Relaxed point defects in ZrSn3O8 (Cmmm)

Each is one defect in a periodic cell, named by the atoms that it adds and removes. Nearby atoms may have rearranged, and its site needn't be the most stable one. Unless it was free, the lattice is the bulk crystal's, which may come from another functional.

O in place of one Sn atom (O65Sn23Zr8, charge -1, atomic moments summing to 0.9 μB), loosely relaxed in r2SCAN:
96
Lattice="6.7923 -6.7591 -6.4351 6.7923 6.7591 -6.4351 6.7923 -6.7591 6.4351" pbc="T T T"
O 13.563 -1.214 -11.251
O 12.252 -3.324 -9.658
O 14.884 -3.324 -9.672
O 11.537 0.047 -9.661
Sn 16.962 -3.375 -9.639
Sn 13.592 -0.051 -9.573
O 10.27 -4.702 -8.091
O 16.905 -4.71 -8.083
O 10.263 -2.03 -8.097
Sn 13.596 -3.398 -8.046
O 13.582 -1.337 -8.016
Sn 10.187 0.012 -8.049
O 10.114 2.057 -8.02
O 8.218 -3.393 -6.683
Zr 10.153 -3.355 -6.458
O 14.909 -3.398 -6.461
O 8.875 -6.7 -6.426
O 18.294 -6.716 -6.436
O 12.302 -3.384 -6.433
Zr 6.791 -0.177 -6.362
O 8.895 -0.035 -6.441
O 11.489 0.006 -6.419
Zr 10.138 3.388 -6.421
O 8.057 3.461 -6.411
Sn 13.643 -3.383 -4.851
O 13.585 -8.064 -4.805
Sn 10.192 -6.758 -4.814
Sn 16.977 -6.743 -4.816
O 13.604 -5.439 -4.813
O 10.216 -4.707 -4.817
O 16.942 -4.707 -4.791
O 10.181 -2.063 -4.783
O 6.823 -1.263 -4.766
O 13.601 -1.324 -4.806
Sn 10.163 0.001 -4.815
O 6.766 1.373 -4.839
O 10.152 2.06 -4.803
Sn 6.749 3.399 -4.822
O 7.005 -5.311 -4.684
O 7.256 -3.912 -4.476
O 8.041 -3.7 -3.307
Sn 10.299 -3.398 -3.254
O 8.857 -6.753 -3.207
O 15.665 -6.768 -3.217
O 11.512 -6.733 -3.221
Sn 13.59 -6.724 -3.199
O 12.315 -3.368 -3.233
O 14.912 -3.368 -3.206
O 4.706 0.004 -3.214
Sn 6.783 0.006 -3.25
O 8.863 0.02 -3.218
O 11.517 -0.018 -3.222
O 5.353 -3.378 -3.088
O 13.574 -8.074 -1.673
O 10.171 -4.686 -1.663
O 10.117 -2.071 -1.688
Sn 13.567 -10.134 -1.623
O 10.137 -8.8 -1.64
Sn 10.193 -6.764 -1.616
O 6.766 -5.44 -1.603
O 13.587 -5.437 -1.594
Sn 6.641 -3.374 -1.607
Sn 13.592 -3.413 -1.607
O 3.325 -2.028 -1.587
O 6.836 -1.337 -1.632
O 13.588 -1.318 -1.615
Sn 3.396 0.019 -1.622
Sn 10.172 0.014 -1.631
O 6.782 1.308 -1.645
O 12.217 -10.187 -0.19
Zr 10.311 -10.135 0.021
O 11.474 -6.766 -0.007
Zr 6.792 -6.747 0.026
O 8.879 -6.71 -0.002
O 8.045 -3.386 -0.05
Zr 10.139 -3.372 -0.012
O 12.242 -3.304 -0.024
O 4.699 -0.019 0
Zr 6.796 -0.009 -0.01
O 8.893 -0.035 -0.004
O 5.437 -3.36 0.051
O 10.132 -8.8 1.634
Sn 10.193 -6.761 1.616
O 6.781 -5.422 1.623
O 10.185 -4.69 1.604
Sn 6.779 -3.36 1.621
O 3.367 -2.042 1.638
O 10.182 -2.044 1.605
Sn 10.172 -10.122 3.228
Sn 6.792 -6.759 3.197
O 8.852 -6.734 3.213
O 5.448 -3.382 3.187
O 8.12 -3.379 3.185
Sn 10.184 -3.371 3.21
O 6.793 -5.452 4.764
Zr 6.797 -6.751 6.353

O in place of one Sn atom (O65Sn23Zr8, charge -3, atomic moments summing to 0.9 μB), loosely relaxed in r2SCAN:
96
Lattice="6.7923 -6.7591 -6.4351 6.7923 6.7591 -6.4351 6.7923 -6.7591 6.4351" pbc="T T T"
O 13.607 -1.382 -11.223
O 14.93 -3.403 -9.617
O 11.509 0.01 -9.629
Sn 10.165 3.379 -9.595
O 10.245 -4.703 -8.066
O 10.269 -2.053 -8.091
O 13.591 -1.329 -8.063
O 16.955 -4.686 -8.014
Sn 13.565 -3.377 -8.039
Sn 10.181 -0.013 -8.037
O 10.1 2.027 -7.995
O 8.178 -3.313 -6.674
O 15.687 -6.773 -6.41
Zr 6.813 -6.66 -6.358
O 8.911 -6.724 -6.413
O 18.289 -6.723 -6.422
Zr 10.082 -3.366 -6.392
O 12.279 -3.367 -6.435
O 14.872 -3.377 -6.422
Zr 6.793 -0.295 -6.351
O 8.893 -0.079 -6.424
O 11.489 0.013 -6.414
O 8.116 3.367 -6.421
Zr 16.901 -3.324 -6.346
O 13.587 -8.084 -4.788
Sn 10.192 -6.753 -4.796
Sn 17.007 -6.751 -4.805
O 6.792 -5.545 -4.798
O 13.58 -5.438 -4.806
O 10.25 -4.714 -4.799
O 16.945 -4.694 -4.81
Sn 13.537 -3.388 -4.803
O 10.253 -2.046 -4.776
O 13.583 -1.342 -4.802
Sn 10.172 -0.009 -4.797
O 6.804 1.318 -4.827
O 10.193 2.052 -4.789
Sn 6.822 3.346 -4.822
O 6.909 -1.258 -4.682
Sn 10.209 -10.156 -3.185
Sn 6.802 -6.752 -3.223
O 8.889 -6.777 -3.18
O 11.526 -6.773 -3.204
O 15.66 -6.762 -3.222
Sn 13.592 -6.72 -3.19
Sn 10.173 -3.387 -3.185
O 12.243 -3.409 -3.191
O 14.886 -3.446 -3.203
Sn 13.585 -0.065 -3.192
O 4.708 -0.005 -3.195
Sn 6.801 0.038 -3.199
O 11.525 0.028 -3.208
O 8.893 0.051 -3.17
O 5.498 3.346 -3.22
Sn 3.459 3.374 -3.215
O 5.317 -3.358 -3.108
O 8.238 -3.432 -3.094
Sn 13.755 -10.187 -1.77
Sn 6.782 -3.374 -1.798
O 13.593 -8.138 -1.714
O 10.207 -8.821 -1.602
Sn 10.214 -6.756 -1.592
O 6.778 -5.462 -1.605
O 13.583 -5.486 -1.559
O 10.292 -4.727 -1.566
Sn 13.577 -3.429 -1.579
O 3.287 -2.028 -1.564
O 10.276 -2.025 -1.584
O 13.592 -1.369 -1.611
O 6.8 -1.293 -1.607
Sn 3.397 0.012 -1.595
Sn 10.211 0.017 -1.593
O 6.792 1.333 -1.594
O 12.269 -10.413 -0.261
O 8.884 -6.763 0.007
O 11.484 -6.787 0.047
Zr 6.783 -6.738 -0.006
Zr 3.408 -3.371 0.01
O 5.489 -3.375 -0.042
O 8.099 -3.375 -0.043
Zr 10.184 -3.361 -0.007
O 12.281 -3.383 0.025
Zr 6.799 -0.053 0.009
O 4.709 -0.036 0.022
O 12.187 -9.173 0.328
Sn 6.795 -3.393 1.526
Sn 10.171 -6.748 1.646
O 6.801 -5.46 1.633
O 10.22 -4.703 1.626
O 10.236 -2.048 1.636
O 9.952 -8.787 1.707
O 3.408 -2.061 1.665
O 8.194 -3.402 3.07
O 8.853 -6.707 3.242
O 5.505 -3.418 3.177
O 6.816 -5.461 4.773

Zr in place of one O atom (O63Sn24Zr9, charge +2), loosely relaxed in r2SCAN:
96
Lattice="6.7923 -6.7591 -6.4351 6.7923 6.7591 -6.4351 6.7923 -6.7591 6.4351" pbc="T T T"
O 13.776 -1.465 -11.237
O 11.523 0.136 -9.653
O 10.21 -2.036 -8.131
O 13.775 -1.465 -8.069
O 10.215 -4.688 -8.002
Sn 13.475 -3.518 -7.974
Sn 10.229 0.031 -8.041
O 10.216 2.09 -7.979
O 17.051 -4.751 -7.949
Zr 10.156 -3.25 -6.458
O 14.867 -3.398 -6.425
O 8.086 -3.272 -6.447
O 12.244 -3.338 -6.376
O 11.519 -0.194 -6.439
O 8.918 -0.057 -6.438
Zr 13.619 -0.1 -6.424
O 8.075 3.362 -6.446
Zr 6.826 6.66 -6.448
O 6.582 -5.27 -5.155
O 13.615 -5.445 -4.864
O 17.009 -4.669 -4.892
Sn 6.738 -3.278 -4.885
O 6.773 1.259 -4.87
O 10.261 2.007 -4.922
Sn 6.682 3.241 -4.897
Sn 17.021 -6.728 -4.83
Sn 10.328 -6.643 -4.791
O 10.178 -4.636 -4.845
Sn 13.582 -3.394 -4.794
O 13.613 -1.335 -4.759
Sn 10.215 -0.033 -4.825
O 13.678 -8.104 -4.738
O 10.114 -2.055 -4.747
O 6.82 -1.295 -4.75
Zr 8.314 -8.176 -3.218
O 11.688 -6.704 -3.217
Sn 13.708 -6.715 -3.217
O 15.726 -6.654 -3.218
Sn 6.666 -5.972 -3.217
O 5.476 -3.559 -3.218
O 8.031 -3.58 -3.217
Sn 10.154 -3.395 -3.218
O 12.242 -3.416 -3.218
O 14.92 -3.449 -3.218
Sn 16.971 -3.434 -3.218
O 4.737 0.046 -3.218
Sn 6.807 0.056 -3.217
O 8.885 0.125 -3.218
O 11.526 0.065 -3.217
Sn 10.308 3.053 -3.218
O 8.092 3.234 -3.218
O 5.468 3.31 -3.218
O 9.938 -8.868 -1.835
O 13.678 -8.103 -1.696
O 10.115 -2.054 -1.688
O 3.416 -2.049 -1.68
O 6.819 -1.294 -1.685
O 13.613 -1.335 -1.677
Sn 13.611 -10.165 -1.625
Sn 10.333 -6.643 -1.641
O 13.615 -5.444 -1.571
O 10.177 -4.637 -1.591
Sn 13.582 -3.394 -1.642
Sn 6.738 -3.277 -1.55
Sn 3.412 0.017 -1.617
Sn 10.214 -0.032 -1.61
O 6.771 1.259 -1.565
O 6.58 -5.269 -1.28
O 12.239 -9.891 -0.094
Zr 13.638 -6.876 -0.055
O 12.244 -3.338 -0.06
Zr 10.146 -10.01 0.004
O 8.931 -6.829 -0.033
O 11.521 -6.847 -0.017
Zr 3.354 -3.252 -0.004
O 8.086 -3.273 0.011
Zr 10.155 -3.249 0.023
O 11.518 -0.193 0.004
O 2.137 -0.071 0.03
O 4.726 -0.089 0.02
O 8.917 -0.057 0.003
O 5.446 -3.131 0.094
Zr 6.844 -0.116 0.056
Sn 10.203 -6.742 1.617
O 6.802 -5.458 1.589
O 10.215 -4.688 1.566
Sn 6.819 -3.406 1.625
O 10.209 -8.808 1.68
O 10.21 -2.036 1.696
O 3.146 -2.113 1.834
Sn 6.819 -6.728 3.217
O 8.886 -6.698 3.217
O 8.136 -3.47 3.218
O 5.5 -3.421 3.217
Sn 10.185 -3.424 3.217
O 6.801 -5.458 4.845

Zr in place of one O atom (O63Sn24Zr9, charge +4), loosely relaxed in r2SCAN:
96
Lattice="6.7923 -6.7591 -6.4351 6.7923 6.7591 -6.4351 6.7923 -6.7591 6.4351" pbc="T T T"
O 13.841 -1.225 -11.498
O 14.874 -3.264 -9.68
O 11.558 -0.098 -9.722
O 12.238 -3.234 -9.638
O 10.183 1.977 -8.262
O 16.946 -4.712 -8.11
O 10.183 -4.608 -8.119
Sn 10.222 -0.053 -8.1
Sn 13.582 -3.339 -8.04
O 10.232 -2.038 -8.013
O 13.549 -1.281 -7.999
O 15.669 -6.672 -6.435
O 18.193 -6.728 -6.438
O 11.523 -6.623 -6.43
Zr 13.607 -6.625 -6.435
Zr 16.954 -3.488 -6.435
O 8.081 -3.425 -6.436
Zr 10.193 -3.395 -6.435
O 12.283 -3.416 -6.436
O 14.89 -3.423 -6.436
Zr 6.831 0.061 -6.434
O 8.94 0.108 -6.435
O 11.451 0.462 -6.436
Zr 10.506 2.692 -6.44
O 8.118 3.102 -6.436
O 13.596 -8.058 -4.873
O 10.231 -2.038 -4.858
O 6.761 -1.313 -4.862
O 13.544 -1.282 -4.877
Sn 16.902 -6.769 -4.793
Sn 10.271 -6.614 -4.789
O 16.947 -4.713 -4.761
O 10.18 -4.616 -4.754
Sn 6.789 -3.324 -4.793
Sn 13.582 -3.339 -4.833
Sn 10.217 -0.05 -4.771
Sn 6.684 3.282 -4.758
O 6.875 -5.387 -4.679
O 13.58 -5.401 -4.741
O 6.748 1.285 -4.745
O 10.181 1.984 -4.614
Sn 10.166 -10.072 -3.197
O 12.24 -10.038 -3.246
O 14.922 -10.033 -3.21
Sn 16.968 -10.046 -3.245
O 15.639 -6.856 -3.198
Sn 6.841 -6.803 -3.206
O 8.904 -6.844 -3.205
O 11.525 -6.848 -3.233
Sn 13.587 -6.822 -3.236
O 5.449 -3.282 -3.19
O 8.13 -3.275 -3.227
Sn 10.174 -3.288 -3.193
O 14.873 -3.266 -3.194
O 12.236 -3.238 -3.236
O 4.719 -0.089 -3.184
Sn 6.783 -0.064 -3.196
O 8.84 -0.093 -3.239
O 11.553 -0.097 -3.151
Sn 13.628 -0.046 -3.234
O 13.546 -5.473 -1.688
O 6.814 -5.399 -1.686
O 10.248 -4.699 -1.681
Sn 13.476 -3.475 -1.68
O 6.788 1.359 -1.693
Sn 13.583 -10.083 -1.645
O 10.234 -8.827 -1.567
O 13.557 -8.073 -1.57
Sn 10.224 -6.767 -1.604
Sn 6.84 -3.336 -1.637
O 10.174 -2.051 -1.56
O 6.805 -1.299 -1.56
Sn 10.105 -0.01 -1.645
Sn 3.445 0.151 -1.632
O 3.227 -2.197 -1.413
O 13.836 -1.231 -1.377
Zr 13.241 -12.977 -0.004
O 12.335 -10.569 -0.001
O 8.912 -6.666 0.001
O 11.517 -6.703 0.002
Zr 6.859 -6.604 -0.001
O 8.102 -3.463 0
Zr 10.163 -3.474 -0.001
O 5.54 -3.391 -0.001
O 12.316 -3.385 -0.001
Zr 1.813 -1.708 -0.001
O 3.228 -2.174 1.416
O 10.238 -8.828 1.566
Sn 10.225 -6.767 1.61
Sn 6.839 -3.336 1.636
O 10.178 -2.05 1.558
O 6.809 -5.398 1.683
O 10.25 -4.698 1.68
Sn 10.167 -10.072 3.197
O 8.894 -6.845 3.194
O 6.872 -5.386 4.672

Zr in place of one O atom (O63Sn24Zr9, charge +6), loosely relaxed in r2SCAN:
96
Lattice="6.7923 -6.7591 -6.4351 6.7923 6.7591 -6.4351 6.7923 -6.7591 6.4351" pbc="T T T"
O 13.883 -1.157 -11.519
O 14.862 -3.267 -9.674
O 11.565 -0.082 -9.726
O 12.22 -3.256 -9.638
O 10.174 1.995 -8.255
O 10.155 -4.702 -8.105
O 16.92 -4.733 -8.101
Sn 10.249 -0.067 -8.097
Sn 13.557 -3.342 -8.035
O 10.231 -2.07 -8.02
O 13.552 -1.279 -8.017
O 11.164 -6.743 -6.435
Zr 13.586 -6.661 -6.435
O 15.593 -6.696 -6.435
O 14.862 -3.462 -6.436
Zr 16.928 -3.495 -6.436
O 8.076 -3.412 -6.436
Zr 10.168 -3.407 -6.435
O 12.256 -3.407 -6.436
Zr 6.858 0.034 -6.435
O 8.979 0.101 -6.436
O 11.464 0.479 -6.436
Zr 10.511 2.677 -6.435
O 8.222 3.223 -6.437
O 13.496 -8.04 -4.855
O 10.232 -2.07 -4.851
O 6.816 -1.32 -4.87
O 13.554 -1.279 -4.854
Sn 16.884 -6.783 -4.788
O 13.451 -5.425 -4.751
O 10.156 -4.702 -4.766
O 16.92 -4.733 -4.769
Sn 6.791 -3.326 -4.791
Sn 13.557 -3.342 -4.837
Sn 10.249 -0.066 -4.774
O 6.84 1.314 -4.783
O 6.927 -5.387 -4.701
Sn 6.684 3.301 -4.747
Sn 10.436 -6.659 -4.572
O 10.174 1.995 -4.616
O 4.828 -0.101 -3.386
Sn 10.157 -10.082 -3.181
O 12.229 -10.057 -3.235
Sn 16.95 -10.081 -3.242
O 14.914 -10.029 -3.216
O 15.661 -6.857 -3.187
Sn 6.853 -6.78 -3.207
O 8.942 -6.826 -3.193
Sn 13.65 -6.806 -3.203
O 5.437 -3.297 -3.201
O 8.123 -3.27 -3.22
Sn 10.158 -3.322 -3.193
O 12.22 -3.255 -3.233
O 14.863 -3.267 -3.197
O 8.869 -0.097 -3.249
Sn 6.859 -0.046 -3.233
O 11.62 -6.861 -3.051
O 11.565 -0.083 -3.144
Sn 3.647 0.101 -1.864
O 6.825 -5.395 -1.677
O 13.633 -5.446 -1.653
O 10.247 -4.705 -1.661
Sn 13.475 -3.461 -1.69
O 6.658 1.334 -1.685
Sn 13.583 -10.086 -1.645
O 10.213 -8.835 -1.556
O 13.606 -8.08 -1.565
Sn 6.829 -3.332 -1.64
O 10.17 -2.055 -1.575
O 6.703 -1.28 -1.581
Sn 10.092 -0.023 -1.648
Sn 10.209 -6.773 -1.542
O 3.234 -2.023 -1.492
O 13.884 -1.159 -1.354
Zr 13.129 -12.941 0.001
O 12.328 -10.625 0
O 8.884 -6.678 -0.001
O 11.541 -6.719 0
Zr 6.832 -6.625 0
O 5.522 -3.365 -0.001
O 8.093 -3.402 0
Zr 10.155 -3.441 -0.001
O 12.357 -3.344 -0.001
Zr 1.837 -1.665 0
O 11.332 -0.021 0
Sn 10.208 -6.773 1.541
O 3.234 -2.022 1.492
O 10.214 -8.835 1.555
Sn 6.828 -3.332 1.639
O 10.171 -2.056 1.575
O 6.825 -5.394 1.675
O 10.247 -4.705 1.661
Sn 10.157 -10.082 3.179
Sn 6.854 -6.779 3.204
O 8.943 -6.825 3.193
O 6.926 -5.389 4.7

Zr in place of one O atom (O63Sn24Zr9, charge +3, atomic moments summing to 0.7 μB), loosely relaxed in r2SCAN:
96
Lattice="6.7923 -6.7591 -6.4351 6.7923 6.7591 -6.4351 6.7923 -6.7591 6.4351" pbc="T T T"
O 13.775 -1.465 -11.227
O 11.553 0.138 -9.653
O 10.218 -2.039 -8.128
O 13.775 -1.466 -8.078
Sn 10.242 0.025 -8.05
O 10.207 -4.69 -8.004
O 17.041 -4.734 -7.958
Sn 13.46 -3.52 -7.966
O 10.214 2.086 -7.987
Zr 10.148 -3.252 -6.46
Zr 6.883 -0.113 -6.478
Zr 6.821 6.663 -6.454
O 14.86 -3.402 -6.425
O 8.078 -3.254 -6.45
O 12.234 -3.343 -6.369
O 11.526 -0.178 -6.438
O 8.936 -0.051 -6.443
Zr 13.614 -0.097 -6.417
O 8.068 3.357 -6.446
O 6.602 -5.27 -5.139
Sn 10.387 -6.656 -4.893
O 17.007 -4.673 -4.884
Sn 6.731 -3.269 -4.887
O 6.792 1.262 -4.867
O 10.251 2.024 -4.914
Sn 6.668 3.24 -4.905
Sn 17.033 -6.734 -4.821
O 13.572 -5.455 -4.847
O 10.154 -4.671 -4.835
Sn 13.572 -3.397 -4.792
O 10.116 -2.062 -4.751
O 13.617 -1.336 -4.762
Sn 10.221 -0.031 -4.823
O 13.637 -8.093 -4.735
O 6.835 -1.292 -4.748
Zr 8.307 -8.225 -3.218
O 11.58 -6.719 -3.217
Sn 13.684 -6.717 -3.218
O 15.724 -6.669 -3.218
Sn 6.687 -5.944 -3.218
O 5.472 -3.553 -3.218
O 8.025 -3.585 -3.217
O 14.911 -3.458 -3.218
Sn 10.146 -3.401 -3.218
O 12.23 -3.418 -3.218
Sn 16.965 -3.429 -3.218
O 4.746 0.045 -3.217
Sn 6.816 0.056 -3.217
O 8.894 0.117 -3.218
O 11.531 0.069 -3.217
Sn 10.316 3.075 -3.219
O 8.102 3.22 -3.218
O 5.47 3.302 -3.218
O 9.944 -8.796 -1.833
O 13.636 -8.092 -1.7
O 10.116 -2.062 -1.684
O 3.409 -2.05 -1.679
O 6.834 -1.292 -1.687
O 13.616 -1.336 -1.674
Sn 13.607 -10.16 -1.624
O 13.571 -5.455 -1.588
O 10.155 -4.672 -1.601
Sn 13.572 -3.398 -1.643
Sn 3.415 0.016 -1.635
Sn 10.22 -0.03 -1.613
O 6.79 1.262 -1.568
Sn 10.393 -6.657 -1.539
Sn 6.731 -3.269 -1.549
O 6.6 -5.27 -1.297
O 12.23 -9.905 -0.092
O 12.233 -3.343 -0.066
Zr 10.14 -10.033 0.02
O 8.946 -6.831 -0.038
Zr 3.348 -3.275 -0.02
O 8.078 -3.256 0.014
Zr 10.148 -3.251 0.025
O 11.525 -0.177 0.002
O 2.152 -0.072 0.036
O 4.766 -0.092 -0.047
Zr 6.88 -0.113 0.043
O 8.935 -0.051 0.008
O 11.561 -6.85 0.051
O 5.438 -3.145 0.092
Sn 10.207 -6.742 1.637
O 6.808 -5.457 1.586
O 10.207 -4.69 1.568
Sn 6.814 -3.401 1.624
O 10.201 -8.809 1.679
O 10.219 -2.039 1.692
O 3.152 -2.042 1.833
Sn 6.816 -6.729 3.217
O 8.881 -6.703 3.218
O 8.13 -3.451 3.218
O 5.498 -3.412 3.217
Sn 10.182 -3.428 3.218
O 6.807 -5.456 4.848

Zr in place of one O atom (O63Sn24Zr9, charge +1, atomic moments summing to 0.8 μB), loosely relaxed in r2SCAN:
96
Lattice="6.7923 -6.7591 -6.4351 6.7923 6.7591 -6.4351 6.7923 -6.7591 6.4351" pbc="T T T"
O 13.787 -1.46 -11.237
O 11.512 0.135 -9.653
O 10.203 -2.025 -8.141
O 13.787 -1.461 -8.069
O 10.225 -4.677 -8.008
Sn 13.5 -3.499 -7.986
Sn 10.207 0.035 -8.043
O 10.217 2.086 -7.988
O 17.063 -4.782 -7.939
Zr 10.172 -3.239 -6.467
O 8.087 3.36 -6.453
O 14.879 -3.399 -6.417
O 8.097 -3.283 -6.448
O 12.258 -3.326 -6.39
O 11.505 -0.2 -6.45
O 8.898 -0.066 -6.441
Zr 13.612 -0.109 -6.432
Zr 6.819 6.65 -6.439
O 6.585 -5.279 -5.139
O 13.621 -5.44 -4.865
O 17.01 -4.674 -4.883
O 10.212 -4.592 -4.86
Sn 6.754 -3.284 -4.879
O 6.766 1.267 -4.869
O 10.272 1.977 -4.932
Sn 6.708 3.26 -4.884
Sn 16.999 -6.724 -4.828
Sn 10.253 -6.607 -4.8
Sn 13.588 -3.392 -4.8
O 6.813 -1.294 -4.753
O 13.59 -1.337 -4.755
Sn 10.207 -0.039 -4.833
O 13.671 -8.105 -4.742
O 10.116 -2.046 -4.749
Zr 8.414 -8.184 -3.218
O 11.665 -6.667 -3.217
Sn 13.672 -6.715 -3.217
O 15.701 -6.657 -3.218
Sn 6.668 -6.036 -3.218
O 8.053 -3.554 -3.218
O 5.484 -3.533 -3.218
Sn 10.173 -3.381 -3.218
O 12.255 -3.409 -3.217
O 14.924 -3.436 -3.218
Sn 16.979 -3.432 -3.218
O 4.739 0.05 -3.218
Sn 6.808 0.057 -3.218
O 8.879 0.119 -3.218
O 11.515 0.053 -3.218
Sn 10.315 3.014 -3.218
O 8.098 3.214 -3.218
Sn 3.4 3.34 -3.218
O 5.47 3.313 -3.218
O 9.98 -8.96 -1.822
O 13.67 -8.105 -1.693
O 3.43 -2.051 -1.68
O 10.116 -2.046 -1.686
O 6.813 -1.294 -1.682
O 13.589 -1.337 -1.68
Sn 13.613 -10.168 -1.623
Sn 10.256 -6.608 -1.634
O 13.621 -5.439 -1.57
O 10.21 -4.593 -1.576
Sn 13.589 -3.392 -1.635
Sn 6.754 -3.285 -1.556
Sn 3.411 0.021 -1.624
Sn 10.206 -0.039 -1.602
O 6.765 1.267 -1.566
O 6.583 -5.278 -1.297
O 12.255 -9.902 -0.08
Zr 13.606 -6.867 -0.058
O 2.104 -0.057 -0.062
Zr 10.16 -10.008 -0.003
O 11.495 -6.834 -0.03
O 8.097 -3.283 0.013
O 12.258 -3.326 -0.045
Zr 3.368 -3.249 0.004
Zr 10.172 -3.239 0.032
O 11.504 -0.2 0.014
O 4.702 -0.075 0.031
O 8.897 -0.066 0.006
O 8.897 -6.815 0.061
O 5.463 -3.142 0.08
Zr 6.813 -0.108 0.058
Sn 10.203 -6.738 1.624
O 6.778 -5.458 1.59
O 10.225 -4.677 1.573
Sn 6.821 -3.409 1.623
O 10.223 -8.811 1.68
O 10.203 -2.025 1.706
O 3.188 -2.203 1.822
Sn 6.808 -6.725 3.217
O 8.88 -6.7 3.217
O 8.14 -3.468 3.218
O 5.509 -3.435 3.218
O 6.778 -5.457 4.844

Zr in place of one O atom (O63Sn24Zr9, charge +5, atomic moments summing to 0.6 μB), loosely relaxed in r2SCAN:
96
Lattice="6.7923 -6.7591 -6.4351 6.7923 6.7591 -6.4351 6.7923 -6.7591 6.4351" pbc="T T T"
O 13.842 -1.193 -11.502
O 14.867 -3.261 -9.681
O 11.559 -0.088 -9.722
O 12.228 -3.248 -9.634
O 10.176 1.994 -8.253
O 10.166 -4.661 -8.107
O 16.932 -4.722 -8.109
Sn 10.239 -0.055 -8.095
Sn 13.572 -3.338 -8.037
O 10.233 -2.054 -8.016
O 13.551 -1.278 -8.006
O 18.158 -6.752 -6.437
O 11.405 -6.684 -6.434
O 15.633 -6.68 -6.435
Zr 13.594 -6.636 -6.436
Zr 16.941 -3.496 -6.436
O 8.075 -3.417 -6.436
Zr 10.178 -3.402 -6.435
O 12.271 -3.421 -6.436
O 14.878 -3.435 -6.436
Zr 6.846 0.042 -6.435
O 8.958 0.098 -6.436
O 11.46 0.474 -6.436
Zr 10.503 2.709 -6.439
O 8.159 3.164 -6.436
O 13.562 -8.049 -4.866
O 10.233 -2.053 -4.855
O 6.783 -1.317 -4.864
O 13.549 -1.279 -4.867
Sn 16.89 -6.777 -4.791
O 10.167 -4.664 -4.765
O 16.933 -4.722 -4.763
Sn 6.787 -3.324 -4.79
Sn 13.571 -3.338 -4.835
Sn 10.237 -0.054 -4.777
O 6.79 1.295 -4.764
Sn 6.678 3.284 -4.751
Sn 10.353 -6.649 -4.688
O 6.893 -5.384 -4.684
O 13.527 -5.41 -4.746
O 10.176 1.998 -4.622
O 4.773 -0.098 -3.271
Sn 10.16 -10.075 -3.19
Sn 16.959 -10.067 -3.241
O 12.233 -10.043 -3.245
O 14.92 -10.033 -3.211
O 11.572 -6.856 -3.153
O 15.652 -6.853 -3.188
Sn 6.845 -6.793 -3.207
O 8.924 -6.843 -3.206
Sn 13.621 -6.814 -3.222
O 5.442 -3.285 -3.191
O 8.128 -3.274 -3.227
Sn 10.167 -3.308 -3.196
O 14.867 -3.262 -3.193
O 12.227 -3.249 -3.237
Sn 6.823 -0.055 -3.213
O 8.856 -0.091 -3.249
O 11.557 -0.087 -3.15
O 13.587 -5.463 -1.67
O 6.822 -5.397 -1.684
O 10.249 -4.705 -1.674
Sn 13.471 -3.473 -1.686
Sn 3.544 0.111 -1.74
O 6.737 1.35 -1.689
Sn 13.58 -10.084 -1.646
O 10.225 -8.832 -1.562
O 13.578 -8.077 -1.57
Sn 10.221 -6.772 -1.577
Sn 6.839 -3.333 -1.639
O 10.169 -2.055 -1.569
O 6.771 -1.29 -1.569
Sn 10.095 -0.018 -1.647
O 3.228 -2.103 -1.437
O 13.84 -1.197 -1.371
Zr 13.184 -12.951 -0.002
O 12.332 -10.601 -0.001
O 8.904 -6.672 0.001
O 11.529 -6.712 0.001
Zr 6.849 -6.609 0
Zr 10.159 -3.46 -0.001
O 5.535 -3.374 -0.001
O 8.099 -3.445 0
O 12.332 -3.37 -0.001
Zr 1.788 -1.673 0.001
O 3.228 -2.09 1.439
O 10.229 -8.833 1.561
Sn 10.222 -6.773 1.579
Sn 6.838 -3.333 1.638
O 10.172 -2.055 1.567
O 6.82 -5.397 1.683
O 10.25 -4.705 1.673
Sn 10.16 -10.075 3.189
Sn 6.842 -6.795 3.204
O 8.919 -6.845 3.202
O 6.892 -5.385 4.68
